Relaxed structures from a DFT study of the gas-phase oxidative addition Ru(tmm)(CO)2 + SiH2Cl2 → Ru(SiH2Cl)(tmm)Cl(CO)2; tmm: trimethylenemethane

They can include metastable forms and fragments. Learned potentials proposed many of the starting structures.

A free molecule (6 C, 2 Cl, 8 H, 2 O, 1 Ru and 1 Si atoms, singlet), relaxed in ωB97X-D3(BJ):
20
pbc="F F F"
Ru -0.018 -0.61 0.01
C 0.488 -0.047 -2.064
H 0.254 -0.872 -2.741
H 1.458 0.438 -2.196
C -0.571 0.707 -1.475
C -1.785 0.035 -1.145
H -2.542 0.583 -0.578
H -2.139 -0.785 -1.773
C -0.1 1.547 -0.388
H 0.854 2.064 -0.533
H -0.852 2.126 0.157
C -1.135 -1.2 1.478
O -1.854 -1.601 2.259
C 1.767 -1.304 0.301
O 2.8 -1.767 0.37
Cl -0.415 -2.848 -0.766
Si 0.753 0.767 1.798
H 1.965 1.559 1.494
H -0.282 1.637 2.402
Cl 1.355 -0.428 3.39

The reactants' complex (6 C, 2 Cl, 8 H, 2 O, 1 Ru and 1 Si atoms, singlet), relaxed in ωB97X-D3(BJ):
20
pbc="F F F"
Ru -0.143 -0.514 0.124
C -1.531 0.775 -0.994
H -1.774 1.707 -0.476
H -2.373 0.257 -1.461
C -0.228 0.636 -1.577
C 0.823 1.231 -0.786
H 1.86 1.059 -1.088
H 0.628 2.206 -0.331
C 0.082 -0.678 -2.063
H 1.1 -0.884 -2.404
H -0.706 -1.254 -2.555
C 1.413 -1.559 0.542
O 2.351 -2.18 0.729
C -1.365 -2.007 0.358
O -2.1 -2.864 0.489
Cl -0.331 2.555 2.31
Si 0.598 0.734 2.008
H 2.026 1.07 1.85
H -0.895 -0.029 1.505
Cl 0.562 -0.262 3.819
